Relaxed structures from a DFT study of cyclo[C(C)CCHCHCH] adsorbed on Rh(211)

They can include metastable forms and reference structures, such as a clean host or a free molecule. Learned potentials proposed many of the starting structures, and made any amorphous part.

A slab (C6H3Rh72), relaxed in rev-vdW-DF2 with the first 36 atoms held:
81
Lattice="10.4379 0 0 -2.0876 10.227 0 0 0 25" pbc="T T F"
Rh 9.394 0.852 6
Rh 7.307 2.557 6
Rh 5.219 4.261 6
Rh 3.131 5.966 6
Rh 1.044 7.67 6
Rh -1.044 9.375 6
Rh 3.479 0 6.778
Rh 1.392 1.704 6.778
Rh -0.696 3.409 6.778
Rh 7.654 5.114 6.778
Rh 5.567 6.818 6.778
Rh 3.479 8.523 6.778
Rh 5.915 0.852 7.556
Rh 3.827 2.557 7.556
Rh 1.74 4.261 7.556
Rh -0.348 5.966 7.556
Rh 8.002 7.67 7.556
Rh 5.915 9.375 7.556
Rh 0 0 8.334
Rh 8.35 1.704 8.334
Rh 6.263 3.409 8.334
Rh 4.175 5.114 8.334
Rh 2.088 6.818 8.334
Rh 0 8.523 8.334
Rh 2.436 0.852 9.112
Rh 0.348 2.557 9.112
Rh 8.698 4.261 9.112
Rh 6.611 5.966 9.112
Rh 4.523 7.67 9.112
Rh 2.436 9.375 9.112
Rh 6.959 0 9.89
Rh 4.871 1.704 9.89
Rh 2.783 3.409 9.89
Rh 0.696 5.114 9.89
Rh -1.392 6.818 9.89
Rh 6.959 8.523 9.89
Rh 9.4 0.851 10.639
Rh 7.312 2.557 10.629
Rh 3.12 5.952 10.645
Rh 5.206 4.242 10.652
Rh 1.029 7.658 10.662
Rh -1.05 9.354 10.671
Rh 1.372 1.675 11.398
Rh 9.725 3.385 11.396
Rh 7.63 5.094 11.39
Rh 5.54 6.802 11.403
Rh 3.47 8.522 11.396
Rh 1.374 10.211 11.409
Rh 5.931 0.867 12.156
Rh 3.809 2.565 12.197
Rh 1.735 4.247 12.175
Rh -0.369 5.952 12.191
Rh 8.014 7.672 12.184
Rh 5.912 9.37 12.169
Rh 8.34 1.681 13.023
Rh 6.261 3.394 13.021
Rh 4.199 5.092 12.999
Rh 2.086 6.771 13.019
Rh -2.083 10.21 13.044
Rh -0.022 8.508 13.241
Rh 2.408 0.908 13.721
Rh 0.325 2.509 13.692
Rh 8.63 4.21 13.685
Rh 6.604 5.943 13.684
Rh 4.548 7.657 13.802
Rh 2.436 9.457 13.778
Rh 4.851 1.703 14.414
Rh 0.518 4.95 14.439
Rh 8.928 6.709 14.445
Rh 6.93 8.481 14.415
Rh 4.854 10.205 14.411
Rh 2.751 3.432 14.517
C 1.416 8.007 14.55
C 3.385 6.519 14.957
C 1.986 6.895 15.271
C 3.622 5.228 15.628
H 4.624 4.908 15.918
C 1.389 5.85 16.11
C 2.421 4.838 16.318
H 0.608 6.061 16.846
H 2.388 4.128 17.146

A slab (C6H3Rh72), relaxed in rev-vdW-DF2 with the first 36 atoms held:
81
Lattice="10.4379 0 0 -2.0876 10.227 0 0 0 25" pbc="T T F"
Rh 9.394 0.852 6
Rh 7.307 2.557 6
Rh 5.219 4.261 6
Rh 3.131 5.966 6
Rh 1.044 7.67 6
Rh -1.044 9.375 6
Rh 3.479 0 6.778
Rh 1.392 1.704 6.778
Rh -0.696 3.409 6.778
Rh 7.654 5.114 6.778
Rh 5.567 6.818 6.778
Rh 3.479 8.523 6.778
Rh 5.915 0.852 7.556
Rh 3.827 2.557 7.556
Rh 1.74 4.261 7.556
Rh -0.348 5.966 7.556
Rh 8.002 7.67 7.556
Rh 5.915 9.375 7.556
Rh 0 0 8.334
Rh 8.35 1.704 8.334
Rh 6.263 3.409 8.334
Rh 4.175 5.114 8.334
Rh 2.088 6.818 8.334
Rh 0 8.523 8.334
Rh 2.436 0.852 9.112
Rh 0.348 2.557 9.112
Rh 8.698 4.261 9.112
Rh 6.611 5.966 9.112
Rh 4.523 7.67 9.112
Rh 2.436 9.375 9.112
Rh 6.959 0 9.89
Rh 4.871 1.704 9.89
Rh 2.783 3.409 9.89
Rh 0.696 5.114 9.89
Rh -1.392 6.818 9.89
Rh 6.959 8.523 9.89
Rh 9.377 0.845 10.645
Rh 7.308 2.559 10.636
Rh 3.123 5.948 10.643
Rh -1.07 9.363 10.634
Rh 5.209 4.248 10.654
Rh 1.034 7.65 10.656
Rh 1.37 1.679 11.394
Rh 9.728 3.398 11.411
Rh 7.642 5.092 11.406
Rh 5.552 6.795 11.402
Rh 3.454 8.501 11.409
Rh 1.379 10.204 11.397
Rh 5.917 0.867 12.164
Rh 3.83 2.561 12.171
Rh 1.741 4.284 12.173
Rh -0.37 5.947 12.212
Rh 8.018 7.661 12.213
Rh 5.91 9.379 12.172
Rh 8.343 1.699 13.03
Rh 6.259 3.418 13.043
Rh 4.16 5.118 13.024
Rh -0.014 8.528 13.018
Rh -2.082 10.216 13.014
Rh 2.077 6.785 13.172
Rh 2.423 0.878 13.694
Rh 0.318 2.508 13.689
Rh 8.667 4.225 13.704
Rh 6.608 5.963 13.694
Rh 4.54 7.651 13.7
Rh 2.44 9.393 13.822
Rh 4.832 1.681 14.411
Rh 2.756 3.354 14.413
Rh 6.857 8.534 14.408
Rh 4.834 10.194 14.407
Rh 0.742 4.91 14.495
C 1.245 8.02 14.523
Rh 8.892 6.888 14.689
C 0.386 7.589 15.594
C 0.176 6.164 15.878
H -0.847 9.401 16.146
C -0.708 8.322 16.2
C -1.022 6.073 16.687
C 8.886 7.387 16.881
H 8.994 5.153 17.083
H 8 7.642 17.459

A slab (C6H3Rh72), relaxed in rev-vdW-DF2 with the first 36 atoms held:
81
Lattice="10.4379 0 0 -2.0876 10.227 0 0 0 25" pbc="T T F"
Rh 9.394 0.852 6
Rh 7.307 2.557 6
Rh 5.219 4.261 6
Rh 3.131 5.966 6
Rh 1.044 7.67 6
Rh -1.044 9.375 6
Rh 3.479 0 6.778
Rh 1.392 1.704 6.778
Rh -0.696 3.409 6.778
Rh 7.654 5.114 6.778
Rh 5.567 6.818 6.778
Rh 3.479 8.523 6.778
Rh 5.915 0.852 7.556
Rh 3.827 2.557 7.556
Rh 1.74 4.261 7.556
Rh -0.348 5.966 7.556
Rh 8.002 7.67 7.556
Rh 5.915 9.375 7.556
Rh 0 0 8.334
Rh 8.35 1.704 8.334
Rh 6.263 3.409 8.334
Rh 4.175 5.114 8.334
Rh 2.088 6.818 8.334
Rh 0 8.523 8.334
Rh 2.436 0.852 9.112
Rh 0.348 2.557 9.112
Rh 8.698 4.261 9.112
Rh 6.611 5.966 9.112
Rh 4.523 7.67 9.112
Rh 2.436 9.375 9.112
Rh 6.959 0 9.89
Rh 4.871 1.704 9.89
Rh 2.783 3.409 9.89
Rh 0.696 5.114 9.89
Rh -1.392 6.818 9.89
Rh 6.959 8.523 9.89
Rh 9.388 0.824 10.634
Rh 5.204 4.249 10.643
Rh 1.046 7.672 10.636
Rh -1.048 9.356 10.645
Rh 7.289 2.543 10.656
Rh 3.12 5.953 10.654
Rh 1.371 1.678 11.394
Rh 9.722 3.392 11.398
Rh 7.639 5.084 11.409
Rh 5.547 6.799 11.402
Rh 3.461 8.506 11.406
Rh 1.384 10.211 11.411
Rh 5.901 0.827 12.212
Rh 3.849 2.562 12.173
Rh 1.743 4.265 12.171
Rh -0.334 5.971 12.164
Rh 8.007 7.666 12.172
Rh 5.903 9.388 12.213
Rh 10.426 0.003 13.014
Rh 8.358 1.692 13.018
Rh 4.183 5.099 13.024
Rh 2.097 6.816 13.043
Rh -0.004 8.514 13.03
Rh 6.233 3.391 13.173
Rh 2.394 0.813 13.689
Rh 0.376 2.549 13.694
Rh 6.589 5.978 13.699
Rh 4.521 7.666 13.694
Rh 2.406 9.336 13.703
Rh 8.715 4.269 13.823
Rh 2.735 3.371 14.413
Rh 0.681 5.07 14.411
Rh 9.021 6.775 14.407
Rh 6.99 8.424 14.408
Rh 4.662 1.708 14.495
C 7.61 2.823 14.524
Rh 4.97 10.089 14.687
C 7.359 1.893 15.594
C 6.004 1.401 15.878
H 9.381 1.045 16.144
C 8.296 0.966 16.199
C 6.154 0.208 16.685
C 5.461 10.178 16.877
H 3.25 9.837 17.08
H 5.888 9.36 17.454

A slab (C6H3Rh72), relaxed in rev-vdW-DF2 with the first 36 atoms held:
81
Lattice="10.4379 0 0 -2.0876 10.227 0 0 0 25" pbc="T T F"
Rh 9.394 0.852 6
Rh 7.307 2.557 6
Rh 5.219 4.261 6
Rh 3.131 5.966 6
Rh 1.044 7.67 6
Rh -1.044 9.375 6
Rh 3.479 0 6.778
Rh 1.392 1.704 6.778
Rh -0.696 3.409 6.778
Rh 7.654 5.114 6.778
Rh 5.567 6.818 6.778
Rh 3.479 8.523 6.778
Rh 5.915 0.852 7.556
Rh 3.827 2.557 7.556
Rh 1.74 4.261 7.556
Rh -0.348 5.966 7.556
Rh 8.002 7.67 7.556
Rh 5.915 9.375 7.556
Rh 0 0 8.334
Rh 8.35 1.704 8.334
Rh 6.263 3.409 8.334
Rh 4.175 5.114 8.334
Rh 2.088 6.818 8.334
Rh 0 8.523 8.334
Rh 2.436 0.852 9.112
Rh 0.348 2.557 9.112
Rh 8.698 4.261 9.112
Rh 6.611 5.966 9.112
Rh 4.523 7.67 9.112
Rh 2.436 9.375 9.112
Rh 6.959 0 9.89
Rh 4.871 1.704 9.89
Rh 2.783 3.409 9.89
Rh 0.696 5.114 9.89
Rh -1.392 6.818 9.89
Rh 6.959 8.523 9.89
Rh 9.391 0.846 10.645
Rh 7.301 2.555 10.644
Rh 3.129 5.94 10.649
Rh 1.029 7.662 10.649
Rh -1.057 9.363 10.645
Rh 5.203 4.241 10.666
Rh 1.376 1.68 11.405
Rh 9.725 3.387 11.392
Rh 7.638 5.093 11.404
Rh 5.536 6.785 11.416
Rh 3.474 8.514 11.387
Rh 1.383 10.202 11.419
Rh 5.92 0.853 12.174
Rh 3.815 2.563 12.201
Rh 1.726 4.253 12.181
Rh -0.344 5.949 12.206
Rh 7.997 7.672 12.175
Rh 5.915 9.395 12.163
Rh -0.001 0.005 13.027
Rh 8.343 1.71 13.034
Rh 6.273 3.404 13.036
Rh 2.058 6.794 12.952
Rh -0.033 8.525 13.011
Rh 4.242 5.11 13.193
Rh 2.421 0.82 13.707
Rh 0.312 2.529 13.687
Rh 8.7 4.245 13.704
Rh 6.657 5.965 13.723
Rh 4.625 7.705 13.775
Rh 2.397 9.395 13.827
Rh 6.979 0.041 14.431
Rh 4.842 1.654 14.417
Rh 9.013 6.795 14.419
Rh 6.978 8.519 14.424
Rh 2.7 3.307 14.48
Rh 0.611 5.058 14.525
C 2.835 7.662 14.61
C 3.572 5.348 15.048
C 2.543 6.408 15.239
C 3.395 4.397 16.138
C 1.589 5.94 16.236
H 4.174 3.794 16.609
C 2.108 4.696 16.732
H 0.891 6.575 16.782
H 1.666 4.135 17.553

A slab (C6H3Rh72), relaxed in rev-vdW-DF2 with the first 36 atoms held:
81
Lattice="10.4379 0 0 -2.0876 10.227 0 0 0 25" pbc="T T F"
Rh 9.394 0.852 6
Rh 7.307 2.557 6
Rh 5.219 4.261 6
Rh 3.131 5.966 6
Rh 1.044 7.67 6
Rh -1.044 9.375 6
Rh 3.479 0 6.778
Rh 1.392 1.704 6.778
Rh -0.696 3.409 6.778
Rh 7.654 5.114 6.778
Rh 5.567 6.818 6.778
Rh 3.479 8.523 6.778
Rh 5.915 0.852 7.556
Rh 3.827 2.557 7.556
Rh 1.74 4.261 7.556
Rh -0.348 5.966 7.556
Rh 8.002 7.67 7.556
Rh 5.915 9.375 7.556
Rh 0 0 8.334
Rh 8.35 1.704 8.334
Rh 6.263 3.409 8.334
Rh 4.175 5.114 8.334
Rh 2.088 6.818 8.334
Rh 0 8.523 8.334
Rh 2.436 0.852 9.112
Rh 0.348 2.557 9.112
Rh 8.698 4.261 9.112
Rh 6.611 5.966 9.112
Rh 4.523 7.67 9.112
Rh 2.436 9.375 9.112
Rh 6.959 0 9.89
Rh 4.871 1.704 9.89
Rh 2.783 3.409 9.89
Rh 0.696 5.114 9.89
Rh -1.392 6.818 9.89
Rh 6.959 8.523 9.89
Rh 7.309 2.56 10.633
Rh 3.124 5.948 10.647
Rh -1.059 9.364 10.647
Rh 9.381 0.838 10.653
Rh 5.208 4.245 10.653
Rh 1.034 7.658 10.67
Rh 1.37 1.677 11.395
Rh 9.726 3.386 11.397
Rh 7.635 5.093 11.397
Rh 5.545 6.791 11.395
Rh 3.462 8.503 11.401
Rh 1.376 10.205 11.401
Rh 5.928 0.868 12.153
Rh 3.819 2.555 12.178
Rh 1.736 4.275 12.182
Rh -0.361 5.95 12.185
Rh 8.018 7.669 12.182
Rh 5.916 9.366 12.178
Rh 8.344 1.692 13.033
Rh 6.252 3.399 13.033
Rh 4.162 5.116 13.028
Rh -2.081 10.214 13.028
Rh 2.08 6.793 13.124
Rh -0.022 8.508 13.133
Rh 2.412 0.882 13.706
Rh 0.329 2.52 13.696
Rh 8.648 4.199 13.679
Rh 6.579 5.938 13.697
Rh 4.559 7.652 13.706
Rh 2.458 9.402 13.774
Rh 4.838 1.676 14.408
Rh 2.735 3.379 14.414
Rh 6.941 8.467 14.414
Rh 4.851 10.188 14.408
Rh 0.606 5 14.487
Rh 8.956 6.705 14.489
C 1.347 8.036 14.571
C 0.965 7.523 15.825
C -0.008 6.386 15.857
C 1.307 7.826 17.145
C -0.196 6.069 17.245
H 2 8.606 17.455
H -0.846 5.285 17.627
C 0.596 6.937 17.999
H 0.666 6.937 19.086
